Relaxed structures: amorphous Co44Fe44Zr12

A learned potential made each cell by melting and quenching, and DFT then relaxed it at 0 K.

A cell of the glass, with its volume free (Co44Fe44Zr12), relaxed in r2SCAN:
100
Lattice="10.8423 0 0 0 10.8423 0 0 0 10.8423" pbc="T T T"
Co 0.674 6.088 0.119
Fe 2.297 2.161 0.174
Fe 2.715 4.767 0.205
Co 9.387 4.915 0.218
Zr 0.037 10.489 0.224
Zr 6.664 5.871 0.274
Co 9.522 7.459 0.28
Fe 2.807 7.181 0.398
Zr 4.91 3.159 0.475
Co 7.528 3.302 0.531
Co 3.869 0.479 0.706
Co 8.536 1.065 0.944
Co 0.018 2.153 0.936
Co 6.108 0.866 1.027
Fe 2.356 9.527 1.033
Zr 5.047 8.653 1.087
Co 0.934 4.047 1.627
Co 4.339 5.779 1.659
Fe 0.563 7.894 1.663
Co 7.528 7.84 1.806
Fe 9.251 9.348 2.16
Fe 1.841 0.947 2.291
Co 10.363 5.739 2.322
Co 1.946 6.01 2.32
Fe 9.33 3.318 2.461
Fe 3.11 3.783 2.609
Co 7.97 5.226 2.574
Co 7.128 2.446 2.687
Fe 9.942 0.832 2.767
Fe 2.956 8.098 2.785
Fe 3.959 10.501 2.864
Fe 4.767 1.93 3.049
Fe 0.633 9.771 3.087
Fe 5.942 6.853 3.166
Zr 6.882 10.557 3.176
Fe 5.795 4.355 3.344
Fe 0.62 2.761 3.518
Fe 9.067 7.374 3.531
Co 3.616 6.05 3.913
Co 2.818 1.825 4.379
Co 1.471 4.758 4.421
Co 9.786 5.295 4.539
Co 7.169 8.325 4.531
Co 8.009 3.669 4.614
Zr 0.921 7.448 4.579
Fe 9.377 9.821 4.569
Fe 2.374 10.136 4.57
Co 0.507 0.844 4.787
Co 8.823 1.347 4.773
Fe 6.395 1.981 5.004
Fe 3.935 3.949 4.988
Co 7.502 5.953 5.001
Zr 4.416 8.567 5.072
Fe 4.681 0.461 5.198
Fe 10.201 3.208 5.564
Fe 5.292 6.059 5.581
Fe 7.005 10.361 5.893
Co 0.564 9.668 5.964
Fe 1.733 3.144 6.066
Fe 2.722 6.073 6.181
Co 6.4 4.012 6.333
Zr 9.083 7.728 6.507
Fe 0.386 5.366 6.599
Co 4.375 2.496 6.657
Fe 8.73 4.929 6.826
Fe 6.495 8.019 6.878
Co 9.215 10.428 6.85
Zr 2.548 0.642 6.999
Co 10.753 1.343 6.975
Zr 8.102 2.058 7.262
Fe 4.309 4.792 7.417
Fe 2.47 8.761 7.365
Co 0.56 7.6 7.481
Co 4.779 9.638 7.548
Fe 5.695 0.881 7.588
Fe 4.324 7.179 7.613
Fe 6.462 5.813 7.948
Fe 10.423 3.559 8.063
Co 7.335 9.91 8.172
Fe 0.448 10.119 8.266
Zr 2.527 3.558 8.606
Co 5.759 3.391 8.761
Fe 2.139 6.347 8.769
Co 10.292 5.999 8.879
Co 9.636 8.734 8.965
Co 9.251 0.421 9.116
Fe 8.023 4.241 9.112
Fe 8.18 6.936 9.126
Co 0.838 1.543 9.24
Co 4.076 1.544 9.209
Fe 5.939 8.006 9.272
Co 3.61 8.49 9.497
Fe 2.531 10.554 9.597
Fe 7.002 1.474 9.744
Co 4.347 5.884 9.732
Co 5.291 10.427 9.794
Co 1.074 8.253 9.863
Co 9.385 2.505 10.025
Co 0.534 3.917 10.127
Zr 7.755 9.641 10.718

A cell of the glass, with its volume free (Co44Fe44Zr12), relaxed in r2SCAN:
100
Lattice="10.8555 0 0 0 10.8555 0 0 0 10.8555" pbc="T T T"
Fe 6.193 0.595 0.046
Fe 0.894 5.709 0.015
Co 6.963 3.834 0.068
Co 1.945 10.178 0.171
Fe 2.522 3.627 0.449
Fe 7.316 6.096 0.373
Co 5.026 2.742 0.571
Fe 4.547 9.722 0.636
Co 8.552 0.254 0.655
Co 3.451 1.133 0.705
Co 3.208 7.7 0.78
Co 1.258 1.68 1.269
Co 8.932 4.065 1.267
Fe 9.489 6.357 1.404
Co 9.807 2 1.49
Zr 5.035 5.251 1.608
Co 10.791 10.611 1.585
Co 2.421 5.557 1.82
Co 5.467 7.823 1.775
Zr 0.798 7.922 1.782
Fe 9.128 8.917 1.968
Co 6.879 10.063 2.136
Co 4.954 0.635 2.432
Zr 6.896 2.3 2.354
Zr 0.396 4.087 2.631
Co 7.527 7.305 2.651
Zr 3.34 2.768 2.926
Zr 2.47 10.415 2.944
Fe 8.798 0.385 3.033
Fe 8.107 5.079 3.193
Fe 3.283 7.505 3.151
Co 5.042 9.367 3.501
Co 0.248 1.305 3.583
Fe 9.134 2.861 3.811
Co 3.444 5.16 3.843
Fe 10.524 9.694 3.795
Fe 9.874 7.175 3.855
Co 1.219 6.079 3.989
Fe 6.702 0.05 4.336
Fe 7.948 8.934 4.339
Fe 6.256 4.007 4.547
Zr 5.6 6.841 4.529
Fe 1.3 8.238 4.657
Co 10.072 4.912 5.005
Fe 1.873 1.995 5.125
Zr 4.487 1.128 5.175
Co 8.083 6.381 5.219
Fe 3.563 8.905 5.235
Co 7.469 1.966 5.337
Fe 9.306 0.342 5.367
Co 4.144 3.905 5.548
Fe 2.896 6.543 5.662
Co 10.344 2.438 5.766
Co 8.189 4.066 6.011
Fe 9.65 8.703 6.014
Co 5.683 9.502 5.96
Zr 1.196 10.623 6.002
Zr 1.509 4.244 6.21
Fe 0.256 6.649 6.266
Fe 7.216 7.925 6.718
Co 6.402 5.472 6.801
Co 7.718 10.338 6.777
Fe 5.834 3.152 7.054
Co 2.151 8.452 7.157
Fe 3.817 10.19 7.336
Fe 3.033 1.872 7.401
Co 5.906 0.759 7.542
Fe 8.379 1.892 7.522
Fe 8.992 6.259 7.475
Zr 4.693 7.313 7.622
Co 3.842 4.671 7.684
Co 9.964 3.9 7.751
Co 9.984 10.738 7.849
Fe 0.468 1.933 7.919
Fe 0.007 8.346 8.034
Fe 2.163 6.383 8.128
Co 7.659 4.167 8.39
Co 8.585 8.773 8.406
Co 0.103 5.734 8.698
Fe 6.014 9.517 8.669
Fe 1.579 10.421 8.717
Fe 1.83 4 8.939
Co 7.172 6.811 8.917
Co 8.023 0.157 9.243
Co 6.362 2.254 9.224
Fe 4.103 2.999 9.287
Fe 5.644 4.989 9.335
Fe 4.098 0.418 9.431
Fe 3.463 8.804 9.453
Co 2 1.7 9.768
Co 1.34 7.879 9.857
Fe 8.666 2.459 9.998
Co 9.099 4.978 9.975
Fe 3.406 5.782 10.083
Co 9.631 7.222 10.087
Fe 10.653 0.897 10.206
Co 5.231 7.344 10.314
Fe 10.237 9.48 10.277
Fe 0.076 3.341 10.497
Zr 7.411 8.773 10.842

A cell of the glass, with its volume free (Co44Fe44Zr12), relaxed in r2SCAN:
100
Lattice="10.8652 0 0 0 10.8652 0 0 0 10.8652" pbc="T T T"
Fe 5.752 0.762 0.065
Co 5.659 5.126 0.129
Zr 2.165 2.952 0.341
Fe 1.239 5.758 0.286
Co 4.405 7.474 0.361
Zr 1.173 10.718 0.627
Co 7.142 3.096 0.845
Co 9.401 9.884 0.79
Fe 8.068 0.972 0.906
Fe 4.77 3.132 1.036
Fe 3.827 9.777 0.952
Fe 2.211 7.923 1.107
Fe 7.812 5.417 1.227
Co 6.167 9.401 1.193
Fe 8.193 7.977 1.546
Fe 10.299 1.936 1.634
Co 3.653 1.038 1.756
Fe 10.11 6.249 1.814
Co 6.019 6.776 1.896
Zr 3.559 5.518 2.093
Fe 10.84 8.499 2.068
Fe 5.958 1.336 2.443
Fe 0.86 4.19 2.457
Co 9.206 4.082 2.606
Co 1.44 1.612 2.71
Co 4.098 8.097 2.859
Fe 2.162 9.781 2.891
Fe 7.751 10.446 2.88
Co 10.234 10.782 2.946
Fe 3.447 3.063 3.078
Co 8.415 1.946 3.226
Zr 6.375 3.952 3.349
Co 1.663 7.155 3.321
Co 6.612 8.394 3.419
Fe 5.061 10.193 3.444
Co 8.01 6.232 3.598
Fe 8.936 8.479 3.948
Fe 3.284 0.704 4.043
Fe 10.68 5.679 4.044
Fe 10.536 2.61 4.147
Fe 5.601 6.446 4.204
Co 2.137 4.961 4.516
Fe 0.322 8.754 4.484
Fe 0.936 0.274 4.61
Co 6.778 1.281 4.718
Co 2.045 2.698 4.911
Co 8.797 4.229 4.917
Co 3.446 6.855 4.951
Co 4.621 2.269 5.057
Co 2.736 9.216 5.094
Fe 9.305 0.064 5.161
Fe 7.021 9.885 5.156
Co 4.956 8.643 5.318
Fe 4.384 4.559 5.393
Co 7.171 7.63 5.675
Co 6.911 5.27 5.84
Co 1.366 7.005 5.821
Co 4.951 0.202 6.083
Zr 9.547 6.752 6.143
Fe 8.815 2.283 6.208
Co 2.506 0.842 6.267
Co 0.289 1.616 6.359
Zr 0.446 4.255 6.517
Fe 6.337 2.888 6.556
Co 5.213 6.695 6.652
Fe 8.556 9.199 6.897
Fe 7.239 0.441 7.037
Zr 0.727 9.498 7.023
Fe 8.323 4.389 7.43
Fe 3.068 5.706 7.387
Co 3.293 8.104 7.379
Fe 5.897 9.087 7.455
Zr 3.549 2.878 7.566
Fe 9.529 0.548 7.803
Fe 3.49 10.44 7.884
Fe 5.655 4.78 8.038
Co 0.952 6.91 8.084
Fe 7.488 6.915 8.116
Co 10.024 2.969 8.32
Co 5.46 0.705 8.532
Co 9.762 7.943 8.508
Co 9.994 5.532 8.642
Zr 1.198 1.259 8.749
Fe 4.985 6.95 8.924
Co 1.413 4.615 9.01
Zr 7.7 2.126 9.135
Co 2.098 9.274 9.419
Co 10.364 9.902 9.413
Fe 5.28 2.956 9.639
Co 2.679 6.989 9.642
Zr 7.646 9.67 9.603
Co 7.6 4.838 9.664
Fe 4.772 9.349 9.684
Fe 3.657 4.86 9.831
Co 3.517 0.788 10.07
Co 9.92 1.185 10.277
Fe 9.02 6.778 10.403
Co 6.717 7.295 10.516
Fe 0.328 7.96 10.472
Zr 9.965 3.975 10.78

A cell of the glass, with its volume free (Co44Fe44Zr12), relaxed in r2SCAN:
100
Lattice="10.8511 0 0 0 10.8511 0 0 0 10.8511" pbc="T T T"
Co 2.944 9.13 0.083
Fe 6.175 8.273 0.307
Co 5.749 5.22 0.383
Co 9.698 0.126 0.681
Fe 9.859 6.56 0.661
Fe 3.329 0.544 0.888
Zr 1.293 4.024 0.872
Fe 7.935 4.229 1.084
Co 1.101 1.385 1.267
Fe 3.884 3.323 1.261
Co 9.729 2.462 1.385
Co 4.201 7.69 1.362
Co 5.432 10.381 1.371
Fe 1.117 10.022 1.602
Co 3.759 5.496 1.849
Zr 1.48 7.214 1.813
Fe 9.919 8.817 1.836
Fe 7.869 7.391 1.903
Co 7.452 1.503 1.981
Co 7.741 9.962 2.034
Co 10.182 4.795 2.22
Co 6.026 3.788 2.358
Co 4.871 1.528 2.533
Co 5.944 6.163 2.689
Fe 2.64 2.057 2.938
Fe 9.994 0.441 3.04
Fe 5.912 8.517 3.033
Fe 0.319 2.76 3.201
Co 8.194 5.404 3.186
Zr 3.279 9.798 3.159
Fe 2.107 4.785 3.304
Fe 8.624 3.036 3.467
Fe 9.917 7.022 3.454
Fe 3.714 7.014 3.734
Co 0.488 9.116 3.841
Co 4.183 3.763 3.899
Fe 8.754 9.097 3.921
Fe 6.033 10.792 3.857
Co 6.238 2.327 4.24
Co 1.205 0.658 4.312
Co 8.178 0.826 4.495
Co 6.601 4.571 4.6
Co 1.58 7.2 4.651
Fe 7.076 7.185 4.69
Zr 10.709 4.926 4.865
Fe 1.92 2.96 5.107
Co 4.698 8.808 5.119
Fe 10.178 2.032 5.302
Co 4.978 5.998 5.295
Zr 3.785 1.057 5.476
Co 10.173 10.382 5.582
Fe 2.692 5.276 5.66
Co 8.489 5.743 5.659
Fe 8.09 3.291 5.935
Co 1.877 9.709 5.879
Zr 7.34 9.546 6.05
Fe 4.973 3.485 6.24
Zr 10.396 7.822 6.205
Fe 6.445 1.246 6.254
Fe 3.038 7.786 6.575
Co 0.527 3.584 6.795
Co 8.766 0.873 6.91
Fe 5.598 7.564 6.934
Fe 6.548 5.127 7.111
Fe 4.987 10.048 7.202
Zr 0.914 1.164 7.387
Fe 2.886 3.64 7.546
Co 4.079 5.807 7.559
Co 1.407 5.879 7.584
Fe 7.873 7.216 7.63
Zr 9.505 5.171 7.922
Co 4.786 1.564 8.009
Co 7.022 2.772 7.969
Co 8.983 9.367 7.968
Co 0.524 9.532 7.98
Fe 2.917 10.223 8.229
Fe 9.432 2.603 8.252
Fe 7.01 0.45 8.513
Co 4.991 3.964 8.825
Fe 6.654 8.908 8.806
Co 10.053 7.481 8.897
Fe 1.922 7.924 8.942
Co 4.272 8.271 8.935
Co 0.928 3.918 9.02
Fe 9.603 0.237 9.224
Fe 5.832 6.451 9.158
Fe 7.323 4.385 9.575
Zr 2.867 2.125 9.723
Fe 4.907 10.517 9.788
Co 0.669 6.103 9.919
Fe 1.229 10.797 10.024
Co 0.028 2.058 10.137
Zr 3.291 5.704 10.094
Co 7.953 6.567 10.119
Co 8.392 2.083 10.362
Fe 9.755 4.251 10.417
Fe 0.208 8.728 10.535
Fe 8.591 8.823 10.562
Zr 5.87 2.214 10.703
Co 7.288 10.737 10.719
